Relaxed structures from a DFT study of these cases:
- an O vacancy with added 2 H near the interface of amorphous HfO2 on amorphous InGaZnO4
- an O vacancy near the interface of amorphous HfO2 on amorphous InGaZnO4

They can include metastable forms and reference structures, such as a clean host or a free molecule. Learned potentials proposed many of the starting structures, and made any amorphous part.

A periodic cell (Ga20H2Hf40In20O159Zn20, charge +2), relaxed in r2SCAN:
261
Lattice="11 0 0 0 11 0 0 0 26.3517" pbc="T T T"
O 7.919 1.049 0.043
O 6.074 8.383 0.097
In 1.728 9.293 0.244
O 4.354 5.71 0.426
O 5.212 0.066 0.462
Ga 0.82 4.316 0.709
O 3.454 8.263 0.666
O 10.317 5.551 0.79
In 9.582 2.087 0.949
Zn 5.238 2.01 1.014
O 0.216 7.916 1.1
O 7.652 9.781 1.509
Zn 6.969 7.478 1.602
O 7.179 5.412 1.661
In 4.85 9.56 1.833
In 1.893 1.015 1.934
In 9.701 9.522 1.87
O 0.746 10.267 1.85
O 0.718 2.798 1.959
O 1.814 5.348 1.965
Zn 7.274 0.59 2.059
O 3.657 2.133 2.202
Ga 8.994 5.49 2.196
In 3.642 6.589 2.22
O 8.787 7.441 2.282
O 6.633 2.41 2.363
Ga 0.669 6.77 2.486
O 9.223 3.646 2.64
O 9.26 0.829 2.68
O 5.362 7.739 2.793
O 3.211 10.432 2.844
Zn 2.947 3.77 2.851
Zn 6.223 4.204 2.923
O 2.006 7.818 3.125
O 4.511 4.862 3.43
O 5.857 10.853 3.39
O 10.454 5.912 3.601
Ga 1.617 9.602 3.585
Zn 4.242 0.933 3.731
In 0.1 3.827 3.781
Zn 8.148 2.434 3.861
O 10.352 9.268 3.926
O 1.238 0.605 4.096
O 1.999 3.971 4.547
O 7.639 5.974 4.51
In 9.12 7.579 4.5
In 10.211 0.362 4.614
In 5.784 7.181 4.779
Ga 6.848 10.36 4.828
O 3.664 6.782 4.944
O 6.779 3.26 5.042
O 7.305 8.636 4.977
O 8.187 0.648 5.237
O 10.229 2.627 5.208
O 3.766 1.73 5.417
O 2.063 9.419 5.439
In 3.67 4.753 5.499
Ga 7.281 4.809 5.898
In 2.036 0.607 6.095
Zn 5.482 2.107 6.084
Ga 2.989 7.983 6.115
O 5.99 0.037 6.325
O 5.637 5.574 6.337
O 9.957 7.525 6.431
O 10.967 10.769 6.524
O 4.759 8.423 6.698
Zn 0.389 8.832 6.766
Ga 10.692 3.071 6.942
Ga 7.797 0.914 7.085
O 8.453 4.86 7.311
O 0.149 4.778 7.445
O 1.834 7.461 7.428
O 3.285 4.425 7.528
Ga 9.829 6.103 7.535
Ga 4.888 10.095 7.458
O 1.051 1.925 7.631
O 6.536 2.155 7.721
O 3.16 10.695 7.711
O 9.259 2.144 7.753
Zn 5.518 6.937 7.763
Zn 1.81 5.631 8.09
O 8.497 10.614 8.185
In 10.436 0.461 8.515
O 7.178 7.234 8.676
In 7.909 3.421 8.896
O 0.586 9.626 8.864
Ga 4.464 4.431 8.972
O 5.767 10.318 9.038
Zn 2.261 2.214 9.055
O 4.458 6.348 9.304
O 10.27 6.803 9.273
In 7.55 9.126 9.265
Ga 2.398 9.96 9.265
Zn 5.645 1.307 9.437
O 4.101 2.657 9.532
O 6.242 4.536 9.484
O 3.641 8.813 9.977
O 2.223 5.486 10.109
Ga 10.834 8.449 10.08
O 2.296 0.458 10.284
O 7.215 2.04 10.386
O 9.272 4.02 10.395
O 10.095 1.122 10.526
In 6.329 6.424 10.519
Ga 3.12 7.091 10.583
Ga 9.702 5.76 10.681
O 9.23 9.234 10.655
O 1.604 2.737 10.874
O 1.327 8.013 11.072
O 6.432 8.601 11.13
Ga 4.905 9.731 11.104
O 5.197 0.527 11.303
In 8.286 0.581 11.379
Ga 1.503 4.439 11.404
Zn 0.766 0.814 11.504
O 8.32 6.606 11.49
In 3.591 1.8 11.566
Zn 6.497 3.159 11.918
H 6.723 4.848 11.963
O 10.965 5.253 11.973
O 4.361 6.444 11.98
In 9.7 3.197 12.308
O 4.658 3.415 12.453
In 8.441 8.544 12.572
O 0.433 10.214 12.574
O 4.124 9.239 12.728
O 7.942 2.17 12.947
Ga 1.094 8.533 12.909
Ga 3.841 4.971 13.016
O 8.012 10.548 13.124
O 0.08 1.968 13.249
O 2.117 4.126 13.201
Zn 7.561 5.721 13.181
O 10.343 7.762 13.333
O 2.811 1.011 13.354
Zn 5.367 7.916 13.351
O 1.891 6.869 13.451
O 9.409 4.64 13.829
O 7.174 7.519 13.846
Hf 10.987 6.026 14.019
Zn 10.709 0.014 14.077
Zn 3.341 10.3 14.111
Hf 1.789 2.368 14.364
O 6.867 4.68 14.615
Hf 7.671 1.027 14.738
O 4.053 5.454 14.79
O 1.798 9.01 14.78
O 4.682 8.043 15.215
Hf 2.835 7.228 15.288
O 9.371 0.19 15.404
O 5.944 2.289 15.356
O 1.017 0.547 15.635
O 8.783 2.546 15.705
O 3.391 2.696 15.703
Hf 5.299 4.179 15.748
O 1.281 5.886 15.714
O 9.714 6.242 15.676
Hf 8.552 4.532 15.782
H 7.63 7.905 15.76
O 6.425 10.852 15.844
O 0.757 3.086 15.985
O 3.86 10.513 15.994
Hf 4.754 1.194 16.62
Hf 5.501 9.217 16.607
Hf 10.38 1.579 16.688
O 7.442 8.215 16.677
Hf 1.204 9.757 16.763
O 6.894 4.953 17.05
O 2.516 8.075 17.125
O 10.741 8.228 17.136
Hf 0.037 6.192 17.277
Hf 2.241 3.407 17.419
O 9.871 4.465 17.428
O 4.37 4.186 17.574
O 10.512 10.723 17.754
O 5.056 7.605 17.944
O 5.977 1.623 18.127
Hf 9.037 8.911 18.102
O 3.415 1.93 18.238
O 1.7 5.157 18.333
O 2.205 10.354 18.333
O 9.299 1.967 18.362
Hf 6.518 6.377 18.39
O 5.022 10.13 18.437
O 0.866 2.376 18.516
O 7.923 10.467 18.598
Hf 3.465 8.628 19.023
O 8.163 7.284 19.082
Hf 5.146 3.201 19.275
Hf 10.13 3.657 19.299
O 10.551 6.103 19.305
Hf 9.66 0.425 19.666
O 5.708 5.279 19.747
O 1.642 7.881 19.735
Hf 6.35 0.323 19.799
Hf 2.578 0.794 19.78
O 9.973 9.144 19.876
O 8.583 4.667 20.183
O 6.819 2.539 20.262
Hf 1.368 5.888 20.291
O 4.569 1.33 20.422
O 0.561 0.215 20.573
O 4.241 7.603 20.621
O 3.069 9.988 20.618
O 9.764 2.212 20.792
O 4.015 3.839 20.811
O 0.493 4.099 20.797
Hf 9.227 6.511 20.876
O 8.116 0.212 20.977
Hf 0.706 9.171 21.089
O 2.279 1.989 21.436
O 6.006 9.895 21.415
Hf 4.608 5.729 21.628
O 0.092 7.021 21.682
Hf 7.66 3.579 21.75
O 7.979 7.762 21.821
O 2.503 5.959 21.944
Hf 0.411 2.265 21.963
O 6.502 5.204 22.216
Hf 4.2 9.22 22.271
Hf 4.147 2.354 22.375
Hf 7.914 9.73 22.373
O 10.107 9.541 22.533
O 2.074 8.697 22.568
O 8.931 5.376 22.655
O 4.064 0.226 22.848
O 6.213 2.49 22.895
O 5.082 7.362 23.06
O 4.142 4.306 23.23
O 8.825 2.791 23.253
Hf 1.529 6.96 23.435
O 0.616 0.794 23.467
Hf 7.213 6.686 23.516
O 0.484 3.404 23.582
O 8.521 0.052 23.997
O 7.217 8.735 24.061
O 3.276 2.112 24.32
Hf 9.691 4.388 24.358
Hf 10.403 10.389 24.391
Hf 7.369 1.963 24.544
O 0.085 6.006 24.528
O 3.984 9.252 24.49
O 6.134 0.31 24.562
O 2.939 6.353 24.681
Hf 4.142 0.227 24.884
O 5.898 5.848 24.884
O 0.618 8.605 24.873
Hf 1.213 2.017 25.042
O 8.547 6.318 25.06
Hf 3.959 4.338 25.203
Hf 4.584 7.409 25.332
O 8.166 3.64 25.515
O 5.517 3.086 25.775
Hf 10.158 7.25 25.826
Hf 7.272 10.005 25.774
O 10.812 0.724 25.932
O 10.692 3.266 25.919
O 9.286 9.196 25.867
O 2.221 3.674 26.021
O 2.397 0.362 26.121
Zn 6.757 4.75 26.258

A periodic cell (Ga20H2Hf40In20O159Zn20, charge +4), relaxed in r2SCAN:
261
Lattice="11 0 0 0 11 0 0 0 26.3517" pbc="T T T"
O 7.896 1.023 0.06
O 6.072 8.374 0.12
In 1.738 9.289 0.269
O 4.389 5.689 0.436
O 5.213 0.057 0.471
Ga 0.856 4.331 0.742
O 3.457 8.247 0.682
O 10.33 5.553 0.792
In 9.522 2.129 0.926
Zn 5.237 2.005 1.012
O 0.218 7.913 1.141
O 7.646 9.76 1.54
Zn 6.966 7.477 1.623
O 7.186 5.415 1.673
In 4.854 9.548 1.844
In 1.893 1.029 1.926
In 9.702 9.513 1.881
O 0.752 10.267 1.877
O 0.802 2.852 2.027
O 1.826 5.374 2.008
Zn 7.27 0.572 2.077
O 3.665 2.15 2.213
Ga 9.011 5.489 2.182
In 3.656 6.562 2.215
O 8.776 7.424 2.32
O 6.644 2.402 2.353
Ga 0.686 6.793 2.543
O 9.242 3.655 2.629
O 9.252 0.853 2.681
O 5.35 7.722 2.82
O 3.223 10.453 2.84
Zn 2.911 3.762 2.912
Zn 6.199 4.187 2.866
O 2.037 7.824 3.186
O 5.853 10.848 3.412
O 4.52 4.822 3.466
O 10.457 5.916 3.633
Ga 1.649 9.622 3.576
Zn 4.256 0.959 3.718
Zn 8.172 2.429 3.837
In 0.097 3.84 3.809
O 10.325 9.249 3.95
O 1.235 0.605 4.108
In 9.086 7.563 4.517
In 10.198 0.339 4.595
O 7.611 5.947 4.599
O 1.983 4.002 4.651
In 5.771 7.114 4.788
Ga 6.842 10.327 4.84
O 3.685 6.679 5.01
O 7.263 8.596 5.022
O 6.818 3.19 5.061
O 10.183 2.588 5.174
O 8.186 0.592 5.261
O 3.754 1.798 5.408
O 2.1 9.441 5.434
In 3.735 4.615 5.569
Ga 7.244 4.736 5.93
Zn 5.494 2.073 6.05
Ga 2.995 7.974 6.048
In 2.045 0.601 6.08
O 5.97 0.028 6.335
O 5.588 5.434 6.428
O 9.882 7.5 6.481
O 10.967 10.722 6.515
O 4.733 8.379 6.739
Zn 0.357 8.795 6.705
Ga 10.632 2.983 6.909
Ga 7.773 0.908 7.088
O 0.033 4.726 7.325
O 1.781 7.422 7.315
O 8.315 4.856 7.436
Ga 4.886 10.061 7.457
O 1.022 1.89 7.604
Zn 1.732 5.567 7.563
Ga 9.735 6.06 7.555
O 6.485 2.17 7.724
O 3.199 4.371 7.737
O 3.177 10.712 7.72
O 9.214 2.109 7.764
Zn 5.441 6.858 7.778
O 8.466 10.57 8.163
In 10.425 0.366 8.47
O 7.082 7.152 8.744
O 0.636 9.52 8.847
In 7.822 3.397 8.922
Zn 2.225 2.201 9.014
O 5.752 10.29 9.05
In 7.554 9.065 9.202
Ga 2.428 9.924 9.246
O 10.275 6.637 9.296
Zn 5.575 1.256 9.375
Ga 4.235 4.453 9.368
O 4.394 6.352 9.353
O 4.04 2.591 9.642
Ga 10.921 8.285 10.015
O 3.686 8.844 10.048
O 6.098 4.391 10.1
O 2.248 0.398 10.278
O 7.219 1.877 10.252
O 10.08 0.984 10.449
O 9.151 3.92 10.476
In 6.299 6.485 10.644
O 9.304 9.038 10.558
Ga 9.563 5.679 10.71
Ga 3.234 7.127 10.706
O 1.504 2.639 10.854
O 2.892 5.16 10.978
O 1.412 7.808 11.043
O 6.537 8.709 11.145
Ga 4.966 9.777 11.138
In 8.274 0.491 11.289
O 5.203 0.59 11.343
Zn 0.686 0.694 11.477
Ga 1.406 4.258 11.54
In 3.465 1.671 11.556
Zn 6.391 3.051 11.648
O 8.179 6.424 11.575
O 10.931 5.24 11.909
O 4.626 6.632 12.102
In 9.605 3.126 12.374
In 8.483 8.4 12.421
O 0.476 10.076 12.541
O 4.622 3.44 12.599
O 4.178 9.338 12.776
O 7.77 2.186 12.859
Ga 3.53 5.261 12.944
Ga 1.155 8.421 12.893
O 8.181 10.502 13.057
O 10.951 1.775 13.206
O 10.43 7.625 13.295
O 2.797 1.043 13.409
O 1.877 4.077 13.387
O 2.09 6.739 13.406
Zn 5.39 8.004 13.449
H 4.774 2.994 13.457
O 7.224 7.64 13.874
H 7.075 5.739 13.96
Hf 0.123 5.872 13.989
Zn 10.532 10.834 13.964
O 9.835 4.308 14.077
Zn 3.336 10.317 14.182
O 7.021 4.842 14.358
Hf 1.607 2.251 14.452
Hf 7.596 0.995 14.631
O 4.056 5.483 14.738
O 1.827 8.903 14.757
O 5.811 2.475 15.188
O 4.701 8.082 15.304
O 9.232 0.073 15.356
Hf 2.879 7.237 15.384
Zn 8.261 7.604 15.4
O 0.881 0.416 15.563
O 9.668 6.316 15.591
O 8.6 2.451 15.73
O 3.184 2.622 15.722
Hf 5.374 4.36 15.711
Hf 8.657 4.452 15.745
O 1.27 5.875 15.723
O 6.315 10.955 15.742
O 3.808 10.569 16.074
O 0.611 2.907 16.157
Hf 4.689 1.32 16.563
Hf 10.219 1.398 16.63
Hf 5.535 9.294 16.701
Hf 1.176 9.739 16.797
O 6.953 5.173 16.863
O 7.416 8.37 16.901
O 10.639 8.245 17.13
O 2.412 8.034 17.177
Hf 0.063 6.252 17.326
O 9.861 4.566 17.396
Hf 2.179 3.369 17.475
O 4.444 4.139 17.455
O 10.483 10.703 17.779
O 4.983 7.602 17.929
O 5.949 1.633 18.066
O 3.439 1.953 18.234
Hf 9 8.964 18.235
O 1.675 5.172 18.337
O 2.166 10.384 18.343
O 9.414 2.022 18.362
Hf 6.522 6.465 18.381
O 5.056 10.092 18.529
O 7.944 10.586 18.655
O 1.03 2.409 18.811
Hf 3.443 8.654 19.077
O 8.154 7.301 19.181
Hf 5.161 3.205 19.261
Hf 10.176 3.715 19.32
O 10.555 6.127 19.317
Hf 9.649 0.491 19.745
O 5.723 5.275 19.661
Hf 2.531 0.874 19.787
O 1.616 7.916 19.762
Hf 6.339 0.348 19.853
O 9.96 9.222 19.966
O 6.826 2.533 20.234
O 8.602 4.666 20.177
Hf 1.382 5.926 20.341
O 4.556 1.357 20.418
O 0.538 0.268 20.631
O 4.238 7.615 20.624
O 3.023 10.021 20.644
O 9.738 2.296 20.827
O 4.029 3.863 20.793
O 0.469 4.175 20.861
Hf 9.239 6.495 20.932
O 8.119 0.265 21.052
Hf 0.721 9.22 21.151
O 6.02 9.91 21.431
O 2.286 2.02 21.491
Hf 4.627 5.731 21.632
O 0.107 7.037 21.708
Hf 7.695 3.557 21.753
O 8.016 7.768 21.867
Hf 0.416 2.3 21.996
O 2.525 5.982 21.972
O 6.529 5.213 22.173
Hf 4.199 9.243 22.291
Hf 4.158 2.369 22.384
Hf 7.934 9.741 22.416
O 2.087 8.71 22.607
O 10.127 9.554 22.586
O 8.94 5.355 22.678
O 4.07 0.238 22.859
O 6.23 2.494 22.881
O 5.094 7.362 23.064
O 4.164 4.317 23.224
O 8.81 2.807 23.313
O 0.608 0.822 23.496
Hf 7.221 6.683 23.526
Hf 1.54 6.971 23.474
O 0.491 3.425 23.617
O 8.525 0.046 24.038
O 7.22 8.728 24.087
O 3.3 2.131 24.34
Hf 9.703 4.388 24.41
Hf 10.408 10.409 24.44
O 0.089 6.016 24.545
O 4 9.253 24.501
O 6.137 0.307 24.565
Hf 7.34 1.977 24.581
O 2.954 6.346 24.706
Hf 4.148 0.231 24.898
O 5.905 5.83 24.878
O 0.627 8.608 24.908
Hf 1.228 2.03 25.069
O 8.552 6.301 25.081
Hf 3.982 4.332 25.206
Hf 4.599 7.407 25.337
O 8.219 3.6 25.625
O 5.557 3.066 25.757
Hf 7.27 10.003 25.794
Hf 10.166 7.253 25.85
O 9.292 9.197 25.905
O 10.816 0.748 25.974
O 10.734 3.275 25.961
O 2.249 3.685 26.046
O 2.4 0.365 26.133
Zn 6.785 4.762 26.259

A periodic cell (Ga20H2Hf40In20O159Zn20, charge +4), relaxed in r2SCAN:
261
Lattice="11 0 0 0 11 0 0 0 26.3517" pbc="T T T"
O 7.873 1.03 0.077
O 6.077 8.39 0.128
In 1.751 9.305 0.262
O 5.22 0.064 0.47
O 4.408 5.717 0.452
Ga 0.88 4.385 0.729
O 3.464 8.265 0.711
O 10.341 5.59 0.797
In 9.483 2.186 0.904
Zn 5.266 2.012 1
O 0.232 7.95 1.142
Zn 6.997 7.536 1.638
O 7.654 9.776 1.556
O 7.218 5.467 1.671
In 1.911 1.06 1.908
In 4.856 9.575 1.858
In 9.717 9.551 1.872
O 0.764 10.305 1.868
O 0.885 2.926 2.038
O 1.848 5.449 1.974
Zn 7.288 0.591 2.092
O 3.692 2.164 2.179
Ga 9.037 5.538 2.195
In 3.688 6.593 2.25
O 8.805 7.469 2.339
O 6.666 2.429 2.362
Ga 0.707 6.838 2.546
O 9.264 3.697 2.623
O 9.257 0.907 2.677
Zn 2.872 3.775 2.828
Zn 6.217 4.224 2.799
O 5.388 7.764 2.835
O 3.231 10.491 2.85
O 2.035 7.87 3.23
O 4.522 4.793 3.382
O 5.872 10.882 3.42
O 10.479 5.959 3.637
Ga 1.632 9.678 3.563
Zn 4.283 1.009 3.696
Zn 8.177 2.506 3.84
In 0.111 3.88 3.8
O 10.359 9.31 3.946
O 1.249 0.688 4.088
In 9.128 7.615 4.526
In 10.215 0.408 4.57
O 1.994 4.059 4.605
O 7.652 6.003 4.625
In 5.835 7.186 4.813
Ga 6.87 10.383 4.848
O 3.75 6.695 4.906
O 6.849 3.248 5.099
O 7.318 8.664 5.051
O 10.186 2.644 5.17
O 8.219 0.629 5.294
O 3.804 1.875 5.38
In 3.817 4.595 5.429
O 2.105 9.516 5.412
Ga 2.987 7.995 5.89
In 2.075 0.705 6.044
Ga 7.276 4.803 5.971
Zn 5.541 2.106 6.063
O 5.986 0.075 6.334
O 5.6 5.497 6.42
O 9.913 7.577 6.494
O 10.992 10.79 6.482
O 4.703 8.437 6.652
Zn 0.415 8.854 6.671
Ga 10.65 3.068 6.893
Ga 7.84 0.988 7.104
O 1.822 7.427 7.197
O 0.096 4.792 7.302
O 8.395 4.882 7.435
Zn 1.828 5.571 7.404
Ga 4.839 10.116 7.389
O 3.265 4.323 7.512
Ga 9.787 6.107 7.537
O 1.067 1.989 7.585
O 3.154 10.783 7.689
O 6.535 2.196 7.751
O 9.264 2.177 7.772
Zn 5.248 6.912 7.767
O 8.49 10.73 8.32
In 10.559 0.467 8.41
O 6.96 7.259 8.593
O 0.678 9.566 8.803
In 7.866 3.414 8.981
Ga 4.44 4.397 8.984
O 5.664 10.332 9.011
Zn 2.203 2.317 9.071
In 7.466 9.133 9.086
Ga 2.446 10.036 9.246
O 4.136 6.29 9.273
O 10.242 6.693 9.286
Zn 5.611 1.286 9.353
O 4.096 2.636 9.528
O 6.178 4.555 9.631
Ga 10.866 8.365 9.94
O 3.622 8.864 10.073
O 2.268 0.532 10.253
O 7.327 1.79 10.319
O 10.344 1.113 10.377
O 9.158 3.956 10.535
In 6.46 6.483 10.488
Ga 3.003 7.144 10.535
O 9.266 9.17 10.482
Ga 9.665 5.695 10.748
O 1.679 2.889 10.947
In 8.592 0.283 10.961
O 1.268 7.79 11.004
O 6.593 8.82 11.057
Ga 4.972 9.768 11.162
O 5.157 0.616 11.366
O 2.977 5.45 11.403
O 8.274 6.549 11.503
Zn 0.82 0.741 11.591
In 3.481 1.837 11.566
Zn 6.298 2.273 11.907
Ga 1.552 4.414 11.872
O 10.937 5.24 12.003
O 5.3 6.524 12.191
In 9.553 3.091 12.411
In 8.435 8.481 12.399
O 4.766 3.308 12.476
O 0.4 10.051 12.484
Ga 4.374 5.066 12.607
O 4.208 9.239 12.769
Ga 0.961 8.391 12.925
O 8.377 10.671 12.917
O 10.922 1.75 13.236
O 7.731 2.298 13.151
O 2.667 0.98 13.304
O 10.244 7.643 13.397
O 1.806 6.825 13.492
Zn 5.456 7.956 13.509
O 1.613 4.039 13.711
H 6.973 3.973 13.74
Zn 10.301 10.833 13.809
O 7.249 8.268 14.038
O 9.598 4.33 14.086
Hf 10.979 5.841 14.073
Zn 3.258 10.28 14.071
H 2.847 4.668 14.287
Hf 1.583 2.121 14.549
O 6.775 4.598 14.461
O 3.761 5.152 14.47
Hf 7.589 0.947 14.746
O 1.739 8.969 14.8
Hf 2.713 7.245 15.322
O 4.66 7.717 15.296
O 9.249 0.014 15.4
O 5.835 2.212 15.419
Zn 8.336 7.639 15.354
O 0.893 0.421 15.655
O 3.269 2.596 15.73
Hf 5.12 4.024 15.701
O 9.562 6.242 15.682
O 8.593 2.39 15.844
Hf 8.493 4.395 15.822
O 1.2 5.856 15.785
O 6.394 10.779 15.849
O 3.856 10.373 15.918
O 0.616 2.88 16.248
Hf 5.501 9.098 16.59
Hf 4.718 1.021 16.744
Hf 10.216 1.351 16.677
Hf 1.114 9.695 16.818
O 6.768 5.02 16.861
O 7.383 8.188 16.955
O 2.385 8.026 17.164
O 10.574 8.19 17.156
Hf 10.969 6.185 17.37
Hf 2.183 3.328 17.531
O 4.291 4.168 17.515
O 9.751 4.518 17.464
O 10.448 10.65 17.829
O 4.973 7.613 18.006
O 6.002 1.633 18.15
O 3.452 1.88 18.249
Hf 6.503 6.415 18.329
Hf 8.935 8.899 18.27
O 4.983 10.197 18.29
O 2.158 10.376 18.326
O 9.436 1.973 18.423
O 1.588 5.106 18.377
O 7.921 10.536 18.709
O 1.067 2.369 18.901
Hf 3.416 8.662 19.054
O 8.12 7.223 19.217
Hf 5.15 3.212 19.278
Hf 10.179 3.674 19.363
O 10.534 6.122 19.363
O 5.712 5.266 19.67
Hf 9.657 0.44 19.78
Hf 2.525 0.853 19.812
O 1.609 7.905 19.762
Hf 6.366 0.389 19.883
O 9.918 9.156 20.003
O 8.619 4.633 20.23
O 6.813 2.545 20.287
O 4.558 1.363 20.442
Hf 1.367 5.914 20.36
O 4.216 7.623 20.638
O 3.073 10.014 20.621
O 0.544 0.209 20.651
O 4.007 3.865 20.801
O 9.758 2.255 20.866
O 0.466 4.167 20.906
Hf 9.217 6.488 20.952
O 8.112 0.284 21.086
Hf 0.687 9.177 21.167
O 6.017 9.905 21.418
O 2.288 1.995 21.519
Hf 4.622 5.746 21.625
O 0.1 7.033 21.732
Hf 7.68 3.573 21.792
O 8.007 7.776 21.89
Hf 0.426 2.299 22.02
O 2.52 5.983 21.986
O 6.522 5.23 22.18
Hf 4.203 9.23 22.279
Hf 4.153 2.372 22.394
Hf 7.924 9.745 22.435
O 2.084 8.713 22.601
O 10.109 9.559 22.609
O 8.923 5.372 22.719
O 4.07 0.23 22.862
O 6.217 2.503 22.913
O 5.096 7.369 23.07
O 4.164 4.327 23.23
O 8.791 2.831 23.355
O 0.614 0.829 23.521
Hf 7.216 6.695 23.537
Hf 1.55 6.977 23.486
O 0.482 3.433 23.638
O 8.519 0.058 24.057
O 7.213 8.739 24.104
O 3.307 2.134 24.351
Hf 9.709 4.401 24.433
O 3.98 9.249 24.516
Hf 10.402 10.432 24.454
O 6.133 0.312 24.565
Hf 7.318 1.994 24.607
O 0.089 6.032 24.557
O 2.959 6.355 24.723
Hf 4.143 0.228 24.89
O 5.899 5.831 24.881
O 0.628 8.628 24.912
Hf 1.234 2.049 25.087
O 8.544 6.312 25.113
Hf 4.008 4.353 25.21
Hf 4.601 7.419 25.359
O 8.252 3.595 25.69
O 5.59 3.083 25.755
Hf 7.263 10.019 25.804
Hf 10.168 7.275 25.857
O 9.293 9.218 25.921
O 10.799 0.786 25.988
O 10.76 3.309 25.985
O 2.271 3.71 26.044
O 2.395 0.377 26.132
Zn 6.829 4.811 26.255
